Relaxed structures from a DFT study of Cu(acac)2 adsorbed on Al-terminated θ-CuAl2(001) precovered with 2.7 CH3CH(CH2)CH3 per nm²

They can include metastable forms and reference structures, such as a clean host or a free molecule. Learned potentials proposed many of the starting structures, and made any amorphous part.

A slab (Al80C30Cu31H59O4), relaxed in rev-vdW-DF2 with the first 60 atoms held:
204
Lattice="13.5152 0 0 0 13.5152 0 0 0 25" pbc="T T F"
Al 2.275 0.068 6
Al 5.474 0.428 6
Al 13.447 2.275 6
Al 3.131 2.635 6
Al 7.681 2.771 6
Al 10.88 3.131 6
Al 5.338 4.978 6
Al 8.537 5.338 6
Al 13.087 5.474 6
Al 2.771 5.834 6
Al 10.744 7.681 6
Al 0.428 8.041 6
Al 4.978 8.177 6
Al 8.177 8.537 6
Al 2.635 10.384 6
Al 5.834 10.744 6
Al 10.384 10.88 6
Al 0.068 11.24 6
Al 8.041 13.087 6
Al 11.24 13.447 6
Cu 0 0 7.218
Cu 9.461 1.352 7.218
Cu 5.406 2.703 7.218
Cu 1.352 4.055 7.218
Cu 10.812 5.406 7.218
Cu 6.758 6.758 7.218
Cu 2.703 8.109 7.218
Cu 12.164 9.461 7.218
Cu 8.109 10.812 7.218
Cu 4.055 12.164 7.218
Al 3.987 0.924 8.435
Al 7.186 1.284 8.435
Al 11.736 1.419 8.435
Al 1.419 1.779 8.435
Al 9.393 3.627 8.435
Al 12.591 3.987 8.435
Al 3.627 4.122 8.435
Al 6.826 4.482 8.435
Al 1.284 6.33 8.435
Al 4.482 6.69 8.435
Al 9.033 6.826 8.435
Al 12.232 7.186 8.435
Al 6.69 9.033 8.435
Al 9.889 9.393 8.435
Al 0.924 9.529 8.435
Al 4.122 9.889 8.435
Al 12.096 11.736 8.435
Al 1.779 12.096 8.435
Al 6.33 12.232 8.435
Al 9.529 12.591 8.435
Cu 0 0 9.653
Cu 9.461 1.352 9.653
Cu 5.406 2.703 9.653
Cu 1.352 4.055 9.653
Cu 10.812 5.406 9.653
Cu 6.758 6.758 9.653
Cu 2.703 8.109 9.653
Cu 12.164 9.461 9.653
Cu 8.109 10.812 9.653
Cu 4.055 12.164 9.653
Al 10.955 3.132 10.735
Al 7.954 13.128 10.659
Al 5.456 0.462 10.778
Al 13.511 2.266 10.843
Al 5.342 4.96 10.793
Al 8.533 5.332 10.835
Al 2.809 5.793 10.789
Al 10.685 7.734 10.772
Al 0.431 8.055 10.847
Al 4.999 8.169 10.845
Al 2.562 10.397 10.822
Al 5.841 10.712 10.838
Al 11.232 13.416 10.839
Al 2.273 0.105 10.858
Al 3.148 2.691 10.912
Al 7.668 2.746 10.869
Al 13.102 5.448 10.877
Al 8.131 8.567 10.855
Al 10.378 10.862 10.918
Al 0.033 11.238 10.899
Cu 9.487 1.41 12.076
Cu 10.834 5.446 12.119
Cu 6.779 6.778 12.139
Cu 2.729 8.081 12.095
Cu 12.17 9.481 12.139
Cu 8.078 10.788 12.127
Cu 4.082 12.17 12.102
Cu 5.452 2.684 12.193
Cu 1.336 3.99 12.221
Cu 0.012 13.479 12.173
Al 6.428 12.552 12.931
Al 9.332 12.712 12.935
Al 3.871 0.97 13.009
Al 11.79 1.794 12.967
Al 9.403 3.695 13.03
Al 1.261 6.329 13.013
Al 4.453 6.432 12.987
Al 9.133 7.068 13.014
Al 12.263 7.228 13.033
Al 4.234 9.845 12.967
Al 6.878 4.494 13.084
Al 1.874 12.038 13.256
Al 1.346 1.787 13.481
Al 6.904 8.94 13.459
Al 0.988 9.278 13.45
Al 9.924 9.593 13.455
Al 12.326 11.522 13.496
Al 7.446 1.586 13.589
Al 3.594 3.905 13.555
Al 12.63 4.363 13.595
O 10.578 12.216 14.12
Cu 12.94 0.214 14.483
C 10.438 10.979 14.957
O 2.13 12.526 14.987
H 2.965 7.147 15.244
O 0.894 1.646 15.313
H 10.213 2.362 15.326
H 10.042 5.448 15.379
C 11.887 10.769 15.427
H 4.888 12.738 15.431
C 3.271 3.774 15.547
H 7.354 6.399 15.506
H 12.163 6.83 15.536
C 6.599 9.089 15.457
C 1.133 9.277 15.484
H 7.929 0.226 15.633
C 7.588 1.281 15.588
C 12.72 4.734 15.587
H 5.541 8.795 15.608
H 3.268 9.587 15.556
H 6.626 10.181 15.64
H 6.049 3.725 15.653
H 2.242 4.165 15.656
H 12.058 9.719 15.695
H 0.78 10.288 15.738
H 8.427 11.413 15.67
H 3.232 2.711 15.838
H 0.288 4.794 15.801
H 6.535 1.25 15.925
H 0.396 8.568 15.906
C 2.851 12.977 15.968
H 12.363 3.813 16.082
H 4.396 5.516 16.138
H 4.173 11.275 16.111
C 9.446 11.271 16.066
C 12.01 5.946 16.204
C 2.879 7.605 16.244
H 8.527 8.487 16.242
C 2.488 9.07 16.161
C 4.193 12.368 16.214
O 12.58 12.918 16.247
H 10.238 0.892 16.315
C 9.93 1.951 16.311
C 10.505 5.73 16.34
C 1.347 1.393 16.517
H 8.175 3.168 16.478
C 4.203 4.499 16.521
C 7.154 6.856 16.491
C 7.457 8.352 16.497
C 12.366 11.685 16.455
C 8.433 2.097 16.579
C 5.536 3.777 16.629
H 9.724 12.184 16.624
H 10.006 6.642 16.7
H 6.09 6.69 16.72
C 2.375 0.486 16.797
H 2.12 7.036 16.806
H 3.842 7.478 16.76
H 9.419 10.428 16.771
H 5.373 2.741 16.968
H 10.527 2.481 17.071
H 10.295 4.92 17.059
H 7.749 6.315 17.242
H 4.602 12.651 17.193
H 6.215 4.267 17.343
H 0.713 3.233 17.429
H 0.163 6.53 17.498
C 0.692 2.152 17.625
C 12.601 6.32 17.569
C 2.506 9.676 17.572
H 2.208 10.736 17.565
H 13.147 1.846 17.664
H 2.858 0.593 17.77
C 3.576 4.618 17.917
H 2.585 5.094 17.881
C 7.22 8.919 17.903
H 7.421 10.001 17.945
H 12.933 10.146 17.861
C 12.597 11.191 17.857
C 8.135 1.669 18.023
H 12.106 7.211 17.992
H 3.507 9.6 18.03
H 8.411 0.61 18.171
H 6.168 8.765 18.2
H 1.799 9.134 18.222
H 7.066 1.773 18.265
H 12.466 5.489 18.283
H 3.451 3.617 18.363
H 11.63 11.226 18.39
H 13.312 11.83 18.391
H 1.157 1.938 18.595
H 4.214 5.21 18.595
H 8.708 2.27 18.748
H 7.856 8.42 18.653

A slab (Al80C30Cu31H59O4), relaxed in rev-vdW-DF2 with the first 60 atoms held:
204
Lattice="13.5152 0 0 0 13.5152 0 0 0 25" pbc="T T F"
Al 2.275 0.068 6
Al 5.474 0.428 6
Al 13.447 2.275 6
Al 3.131 2.635 6
Al 7.681 2.771 6
Al 10.88 3.131 6
Al 5.338 4.978 6
Al 8.537 5.338 6
Al 13.087 5.474 6
Al 2.771 5.834 6
Al 10.744 7.681 6
Al 0.428 8.041 6
Al 4.978 8.177 6
Al 8.177 8.537 6
Al 2.635 10.384 6
Al 5.834 10.744 6
Al 10.384 10.88 6
Al 0.068 11.24 6
Al 8.041 13.087 6
Al 11.24 13.447 6
Cu 0 0 7.218
Cu 9.461 1.352 7.218
Cu 5.406 2.703 7.218
Cu 1.352 4.055 7.218
Cu 10.812 5.406 7.218
Cu 6.758 6.758 7.218
Cu 2.703 8.109 7.218
Cu 12.164 9.461 7.218
Cu 8.109 10.812 7.218
Cu 4.055 12.164 7.218
Al 3.987 0.924 8.435
Al 7.186 1.284 8.435
Al 11.736 1.419 8.435
Al 1.419 1.779 8.435
Al 9.393 3.627 8.435
Al 12.591 3.987 8.435
Al 3.627 4.122 8.435
Al 6.826 4.482 8.435
Al 1.284 6.33 8.435
Al 4.482 6.69 8.435
Al 9.033 6.826 8.435
Al 12.232 7.186 8.435
Al 6.69 9.033 8.435
Al 9.889 9.393 8.435
Al 0.924 9.529 8.435
Al 4.122 9.889 8.435
Al 12.096 11.736 8.435
Al 1.779 12.096 8.435
Al 6.33 12.232 8.435
Al 9.529 12.591 8.435
Cu 0 0 9.653
Cu 9.461 1.352 9.653
Cu 5.406 2.703 9.653
Cu 1.352 4.055 9.653
Cu 10.812 5.406 9.653
Cu 6.758 6.758 9.653
Cu 2.703 8.109 9.653
Cu 12.164 9.461 9.653
Cu 8.109 10.812 9.653
Cu 4.055 12.164 9.653
Al 10.944 3.132 10.743
Al 7.977 13.112 10.678
Al 2.273 0.116 10.845
Al 5.478 0.462 10.798
Al 5.336 4.968 10.78
Al 8.531 5.331 10.822
Al 2.801 5.797 10.79
Al 10.688 7.731 10.774
Al 0.433 8.048 10.842
Al 4.999 8.176 10.847
Al 2.564 10.4 10.818
Al 5.846 10.716 10.836
Al 13.5 2.267 10.85
Al 3.142 2.702 10.909
Al 7.663 2.75 10.88
Al 13.101 5.445 10.881
Al 8.137 8.565 10.851
Al 10.381 10.866 10.923
Al 0.039 11.238 10.899
Al 11.221 13.417 10.854
Cu 9.469 1.399 12.092
Cu 10.834 5.44 12.115
Cu 6.77 6.786 12.125
Cu 2.734 8.082 12.095
Cu 12.183 9.475 12.127
Cu 8.088 10.781 12.119
Cu 4.089 12.184 12.1
Cu 5.426 2.71 12.18
Cu 1.331 3.993 12.228
Cu 0.002 13.48 12.172
Al 3.848 0.99 12.994
Al 11.766 1.796 12.98
Al 9.384 3.7 13.037
Al 1.263 6.332 13.025
Al 4.449 6.421 12.986
Al 9.119 7.036 13.011
Al 12.262 7.227 13.033
Al 4.226 9.861 12.961
Al 6.427 12.5 12.965
Al 9.253 12.725 13.027
Al 6.868 4.515 13.074
Al 1.883 12.074 13.246
Al 6.902 8.944 13.435
Al 0.997 9.29 13.432
Al 9.934 9.553 13.423
Al 7.35 1.546 13.521
Al 1.324 1.788 13.486
Al 12.285 11.537 13.462
Al 3.591 3.911 13.599
Al 12.621 4.36 13.597
O 10.535 12.175 14.153
Cu 12.913 0.2 14.48
C 10.455 10.902 14.945
O 2.132 12.54 14.982
H 3.031 7.246 15.245
O 0.848 1.628 15.313
H 9.993 5.416 15.411
H 7.296 6.39 15.45
C 6.579 9.092 15.429
C 11.922 10.728 15.372
C 7.417 1.717 15.524
H 10.153 2.062 15.493
H 12.095 6.824 15.489
C 1.161 9.333 15.465
H 3.288 9.689 15.54
H 4.884 12.852 15.463
C 3.208 3.728 15.58
H 2.137 3.998 15.63
C 12.678 4.732 15.59
H 5.516 8.818 15.573
H 12.122 9.677 15.614
H 6.625 10.182 15.622
H 0.79 10.341 15.703
H 8.72 13.505 15.652
H 6.403 1.403 15.836
H 7.516 2.768 15.832
H 0.242 4.776 15.83
H 8.462 11.223 15.776
H 3.269 2.663 15.859
H 5.96 3.995 15.931
H 0.438 8.617 15.9
C 2.831 12.995 15.975
H 12.293 3.818 16.078
C 2.517 9.162 16.147
C 9.503 11.085 16.108
H 4.219 11.341 16.085
H 4.12 5.568 16.241
C 11.969 5.956 16.186
C 2.934 7.706 16.243
H 8.49 8.438 16.211
C 4.192 12.429 16.222
O 12.569 12.872 16.236
C 8.475 0.883 16.259
C 10.471 5.724 16.356
C 7.085 6.838 16.436
C 12.376 11.633 16.423
C 1.274 1.365 16.525
C 9.77 1.673 16.453
C 7.417 8.326 16.464
C 3.983 4.543 16.622
H 6.014 6.687 16.642
H 9.965 6.635 16.71
H 9.539 10.187 16.742
H 9.784 11.954 16.727
C 2.318 0.478 16.813
H 2.186 7.127 16.807
H 3.899 7.601 16.763
H 10.564 1.049 16.895
C 5.363 3.951 16.854
H 9.593 2.537 17.117
H 5.285 2.891 17.148
H 10.29 4.923 17.094
H 7.657 6.276 17.191
H 4.572 12.698 17.216
H 0.555 3.167 17.45
H 0.142 6.609 17.417
C 12.586 6.382 17.524
H 2.193 10.829 17.542
H 7.079 13.239 17.48
C 7.949 0.388 17.612
H 13.032 1.741 17.633
C 0.567 2.083 17.627
H 5.919 4.483 17.641
C 2.519 9.778 17.554
H 2.782 0.582 17.796
H 2.204 5.023 17.816
H 12.927 10.079 17.821
C 12.591 11.124 17.822
H 12.084 7.276 17.932
C 7.191 8.884 17.875
H 7.42 9.959 17.928
C 3.222 4.627 17.952
H 3.521 9.73 18.012
H 7.629 1.244 18.229
H 6.136 8.753 18.17
H 1.826 9.221 18.208
H 8.716 13.349 18.177
H 12.485 5.571 18.265
H 11.618 11.155 18.344
H 3.135 3.625 18.406
H 13.3 11.758 18.371
H 1.013 1.867 18.605
H 7.814 8.361 18.621
H 3.747 5.277 18.672

A slab (Al80C30Cu31H59O4), relaxed in rev-vdW-DF2 with the first 60 atoms held:
204
Lattice="13.5152 0 0 0 13.5152 0 0 0 25" pbc="T T F"
Al 2.275 0.068 6
Al 5.474 0.428 6
Al 13.447 2.275 6
Al 3.131 2.635 6
Al 7.681 2.771 6
Al 10.88 3.131 6
Al 5.338 4.978 6
Al 8.537 5.338 6
Al 13.087 5.474 6
Al 2.771 5.834 6
Al 10.744 7.681 6
Al 0.428 8.041 6
Al 4.978 8.177 6
Al 8.177 8.537 6
Al 2.635 10.384 6
Al 5.834 10.744 6
Al 10.384 10.88 6
Al 0.068 11.24 6
Al 8.041 13.087 6
Al 11.24 13.447 6
Cu 0 0 7.218
Cu 9.461 1.352 7.218
Cu 5.406 2.703 7.218
Cu 1.352 4.055 7.218
Cu 10.812 5.406 7.218
Cu 6.758 6.758 7.218
Cu 2.703 8.109 7.218
Cu 12.164 9.461 7.218
Cu 8.109 10.812 7.218
Cu 4.055 12.164 7.218
Al 3.987 0.924 8.435
Al 7.186 1.284 8.435
Al 11.736 1.419 8.435
Al 1.419 1.779 8.435
Al 9.393 3.627 8.435
Al 12.591 3.987 8.435
Al 3.627 4.122 8.435
Al 6.826 4.482 8.435
Al 1.284 6.33 8.435
Al 4.482 6.69 8.435
Al 9.033 6.826 8.435
Al 12.232 7.186 8.435
Al 6.69 9.033 8.435
Al 9.889 9.393 8.435
Al 0.924 9.529 8.435
Al 4.122 9.889 8.435
Al 12.096 11.736 8.435
Al 1.779 12.096 8.435
Al 6.33 12.232 8.435
Al 9.529 12.591 8.435
Cu 0 0 9.653
Cu 9.461 1.352 9.653
Cu 5.406 2.703 9.653
Cu 1.352 4.055 9.653
Cu 10.812 5.406 9.653
Cu 6.758 6.758 9.653
Cu 2.703 8.109 9.653
Cu 12.164 9.461 9.653
Cu 8.109 10.812 9.653
Cu 4.055 12.164 9.653
Al 7.992 13.115 10.693
Al 5.488 0.445 10.789
Al 13.417 2.298 10.813
Al 3.122 2.587 10.758
Al 7.69 2.763 10.817
Al 8.538 5.328 10.786
Al 13.087 5.54 10.758
Al 0.416 8.062 10.789
Al 4.984 8.133 10.836
Al 8.165 8.55 10.835
Al 2.607 10.399 10.822
Al 5.844 10.682 10.787
Al 11.203 13.396 10.817
Al 2.274 0.039 10.903
Al 10.819 3.182 10.877
Al 5.357 5.006 10.881
Al 2.798 5.857 10.857
Al 10.755 7.706 10.862
Al 10.373 10.836 10.928
Al 0.025 11.233 10.857
Cu 5.501 2.715 12.122
Cu 1.353 4.089 12.106
Cu 10.782 5.461 12.144
Cu 2.715 8.105 12.117
Cu 0.035 13.499 12.148
Cu 9.42 1.437 12.154
Cu 6.757 6.779 12.172
Cu 12.135 9.428 12.165
Cu 8.105 10.753 12.154
Cu 4.079 12.15 12.151
Al 6.432 12.452 12.941
Al 3.973 1.008 13.008
Al 11.746 1.575 12.975
Al 12.615 4.085 13.047
Al 3.667 4.178 12.957
Al 7.167 4.437 12.999
Al 1.008 6.467 13.008
Al 9.099 7.074 12.991
Al 0.976 9.604 13.035
Al 4.422 9.808 12.967
Al 9.279 12.726 13.02
Al 1.465 1.898 13.255
Al 4.519 6.915 13.39
Al 12.361 11.619 13.404
Al 1.882 12.075 13.354
Al 9.98 9.63 13.532
Al 7.277 1.621 13.601
Al 9.759 3.587 13.593
Al 11.951 7.26 13.622
Al 7.037 8.912 13.615
O 10.654 12.247 14.079
Cu 13.199 0.31 14.49
C 10.609 11.043 14.997
O 1.211 1.917 15.099
O 1.99 12.705 15.068
H 2.956 9.008 15.342
C 4.476 6.6 15.38
C 12.091 10.861 15.365
H 6.046 0.557 15.477
H 4.602 5.508 15.481
H 7.84 6.406 15.483
H 12.367 9.816 15.525
C 6.946 1.202 15.576
H 10.976 1.529 15.569
C 9.88 3.411 15.6
H 5.98 3.853 15.57
H 11.902 5.76 15.604
H 10.393 6.66 15.585
C 11.489 6.789 15.56
C 7.071 9.084 15.638
H 4.368 11.735 15.715
H 7.76 0.498 15.842
H 8.823 3.199 15.815
H 12.638 3.415 15.815
H 2.368 6.64 15.849
H 5.409 7.032 15.767
H 7.214 10.171 15.79
H 8.693 11.62 15.857
H 10.071 4.414 16.022
H 0.36 8.149 15.999
H 6.031 8.896 15.956
H 4.699 2.721 16.05
C 2.75 13.072 16.055
C 1.936 1.93 16.186
H 2.458 3.986 16.164
H 9.066 8.531 16.244
C 9.733 11.433 16.172
O 12.702 13.027 16.221
C 10.777 2.364 16.28
C 3.31 7.049 16.266
C 3.189 8.57 16.328
C 12.736 11.755 16.298
C 5.629 3.205 16.391
C 7.838 6.795 16.518
C 2.659 0.826 16.647
C 8.028 8.315 16.567
C 3.726 12.059 16.557
C 6.69 2.17 16.74
C 12.121 2.959 16.677
H 4.138 9.009 16.677
H 10.116 12.35 16.654
C 11.944 7.529 16.821
H 11.523 8.553 16.81
C 2.037 3.252 16.876
H 0.376 6.6 16.861
C 13.463 7.617 16.872
H 9.721 10.624 16.916
H 3.188 11.162 16.898
H 7.614 2.724 16.968
H 6.88 6.501 16.974
H 2.403 8.876 17.034
H 0.77 10.452 16.992
H 12.777 2.182 17.098
H 1.039 3.623 17.15
H 8.632 6.271 17.07
H 9.227 1.169 17.268
H 5.394 3.853 17.251
H 11.973 3.744 17.439
C 0.044 11.165 17.413
H 4.357 12.439 17.368
H 3.266 0.988 17.536
C 10.138 1.726 17.521
H 3.613 5.42 17.706
C 3.479 6.51 17.696
H 2.672 3.21 17.768
H 0.3 8.119 17.786
H 5.395 0.834 17.88
H 10.843 1.025 17.997
C 6.326 1.405 18.019
C 7.868 8.793 18.019
H 0.57 11.956 17.962
H 10.343 6.759 18.111
C 11.437 6.851 18.102
H 8.002 9.881 18.108
H 12.917 10.591 18.101
H 11.86 5.837 18.194
H 4.373 6.958 18.163
H 7.115 0.687 18.293
H 9.871 2.5 18.261
H 2.61 6.757 18.328
H 6.853 8.555 18.381
H 8.587 8.301 18.694
H 6.181 2.092 18.87
H 11.737 7.422 18.997

A slab (Al80C30Cu31H59O4), relaxed in rev-vdW-DF2 with the first 60 atoms held:
204
Lattice="13.5152 0 0 0 13.5152 0 0 0 25" pbc="T T F"
Al 2.275 0.068 6
Al 5.474 0.428 6
Al 13.447 2.275 6
Al 3.131 2.635 6
Al 7.681 2.771 6
Al 10.88 3.131 6
Al 5.338 4.978 6
Al 8.537 5.338 6
Al 13.087 5.474 6
Al 2.771 5.834 6
Al 10.744 7.681 6
Al 0.428 8.041 6
Al 4.978 8.177 6
Al 8.177 8.537 6
Al 2.635 10.384 6
Al 5.834 10.744 6
Al 10.384 10.88 6
Al 0.068 11.24 6
Al 8.041 13.087 6
Al 11.24 13.447 6
Cu 0 0 7.218
Cu 9.461 1.352 7.218
Cu 5.406 2.703 7.218
Cu 1.352 4.055 7.218
Cu 10.812 5.406 7.218
Cu 6.758 6.758 7.218
Cu 2.703 8.109 7.218
Cu 12.164 9.461 7.218
Cu 8.109 10.812 7.218
Cu 4.055 12.164 7.218
Al 3.987 0.924 8.435
Al 7.186 1.284 8.435
Al 11.736 1.419 8.435
Al 1.419 1.779 8.435
Al 9.393 3.627 8.435
Al 12.591 3.987 8.435
Al 3.627 4.122 8.435
Al 6.826 4.482 8.435
Al 1.284 6.33 8.435
Al 4.482 6.69 8.435
Al 9.033 6.826 8.435
Al 12.232 7.186 8.435
Al 6.69 9.033 8.435
Al 9.889 9.393 8.435
Al 0.924 9.529 8.435
Al 4.122 9.889 8.435
Al 12.096 11.736 8.435
Al 1.779 12.096 8.435
Al 6.33 12.232 8.435
Al 9.529 12.591 8.435
Cu 0 0 9.653
Cu 9.461 1.352 9.653
Cu 5.406 2.703 9.653
Cu 1.352 4.055 9.653
Cu 10.812 5.406 9.653
Cu 6.758 6.758 9.653
Cu 2.703 8.109 9.653
Cu 12.164 9.461 9.653
Cu 8.109 10.812 9.653
Cu 4.055 12.164 9.653
Al 7.959 13.112 10.699
Al 5.453 0.443 10.809
Al 13.455 2.281 10.822
Al 7.707 2.82 10.774
Al 10.869 3.164 10.825
Al 5.365 4.964 10.798
Al 8.566 5.352 10.844
Al 2.826 5.793 10.769
Al 10.691 7.714 10.78
Al 0.449 8.048 10.837
Al 5.007 8.157 10.822
Al 5.839 10.694 10.767
Al 11.233 13.414 10.829
Al 2.265 0.095 10.854
Al 3.124 2.676 10.878
Al 13.093 5.442 10.873
Al 8.138 8.55 10.87
Al 2.581 10.387 10.887
Al 10.394 10.839 10.912
Al 0.044 11.236 10.88
Cu 9.483 1.417 12.101
Cu 5.393 2.733 12.135
Cu 6.789 6.768 12.139
Cu 2.766 8.089 12.099
Cu 12.204 9.46 12.129
Cu 8.11 10.743 12.142
Cu 4.072 12.151 12.1
Cu 1.328 3.981 12.219
Cu 10.815 5.376 12.169
Cu 0.007 13.484 12.174
Al 9.41 12.664 12.915
Al 3.858 0.977 12.989
Al 7.196 1.247 13.03
Al 11.813 1.796 12.972
Al 7.026 4.424 12.99
Al 1.293 6.33 12.991
Al 4.466 6.421 12.978
Al 9.139 7.011 13.031
Al 12.279 7.205 13.003
Al 4.399 9.804 12.972
Al 6.368 12.258 13.034
Al 1.857 12.043 13.246
Al 9.981 9.54 13.444
Al 1.343 1.779 13.502
Al 9.596 3.536 13.534
Al 1.02 9.254 13.471
Al 12.397 11.486 13.494
Al 3.567 3.89 13.551
Al 12.689 4.422 13.637
Al 6.979 8.883 13.562
O 10.644 12.164 14.113
Cu 12.92 0.214 14.488
C 10.513 10.919 14.946
O 2.195 12.502 14.966
H 2.916 7.027 15.181
O 0.922 1.596 15.339
H 9.219 0.806 15.405
H 5.95 2.668 15.357
H 7.716 6.253 15.43
H 11.183 6.806 15.413
C 11.964 10.727 15.425
C 1.281 9.277 15.5
H 3.434 9.475 15.489
H 4.978 12.852 15.533
C 9.574 3.607 15.555
C 3.418 3.835 15.568
C 12.973 4.635 15.63
C 6.812 8.879 15.582
H 0.454 4.168 15.735
H 12.154 9.68 15.688
H 8.509 11.376 15.665
H 8.512 3.787 15.807
H 2.651 4.604 15.783
H 10.087 4.559 15.775
H 0.177 6.647 15.804
H 5.789 8.496 15.766
H 6.767 9.956 15.841
H 1.005 10.313 15.758
H 2.996 2.874 15.9
H 4.286 11.275 15.945
H 5.204 4.988 15.962
H 0.521 8.63 15.976
C 2.904 12.937 15.959
H 11.12 2.196 16.12
H 12.274 3.947 16.132
C 2.655 8.987 16.117
C 9.522 11.189 16.059
C 2.984 7.501 16.175
H 8.825 8.375 16.21
C 4.254 12.341 16.202
O 12.595 12.894 16.246
C 9.226 1.251 16.412
C 5.636 2.925 16.382
C 4.676 4.116 16.399
C 12.998 5.987 16.359
C 11.64 6.688 16.413
C 12.438 11.65 16.444
C 1.371 1.319 16.541
C 10.109 2.495 16.465
C 7.605 6.637 16.459
C 7.785 8.152 16.524
H 4.004 7.327 16.555
H 8.186 1.496 16.683
H 9.471 10.315 16.722
H 9.822 12.063 16.658
C 2.414 0.424 16.804
H 5.146 2.034 16.814
H 6.595 6.361 16.804
H 2.282 6.98 16.843
H 11.726 7.693 16.862
H 6.541 3.135 16.974
H 10.923 6.115 17.025
H 9.588 0.489 17.117
H 8.335 6.113 17.094
H 4.591 12.496 17.235
C 2.757 9.571 17.535
H 13.14 1.806 17.634
H 0.801 3.125 17.556
H 2.494 10.639 17.558
C 0.703 2.037 17.668
H 2.887 0.515 17.784
H 1.028 5.388 17.798
C 0.025 5.843 17.788
H 13.111 10.118 17.814
C 12.744 11.152 17.831
C 10.222 2.98 17.917
C 4.322 4.457 17.853
H 3.65 5.324 17.916
H 3.774 9.454 17.945
H 10.885 3.855 18.002
C 7.607 8.623 17.973
H 7.736 9.713 18.067
H 2.061 9.042 18.208
H 9.23 3.275 18.3
H 3.813 3.6 18.329
H 0.094 6.822 18.293
H 6.591 8.379 18.328
H 13.463 11.809 18.338
H 5.225 4.681 18.446
H 12.876 5.203 18.393
H 11.8 11.156 18.406
H 1.105 1.726 18.64
H 10.616 2.188 18.577
H 8.327 8.131 18.649
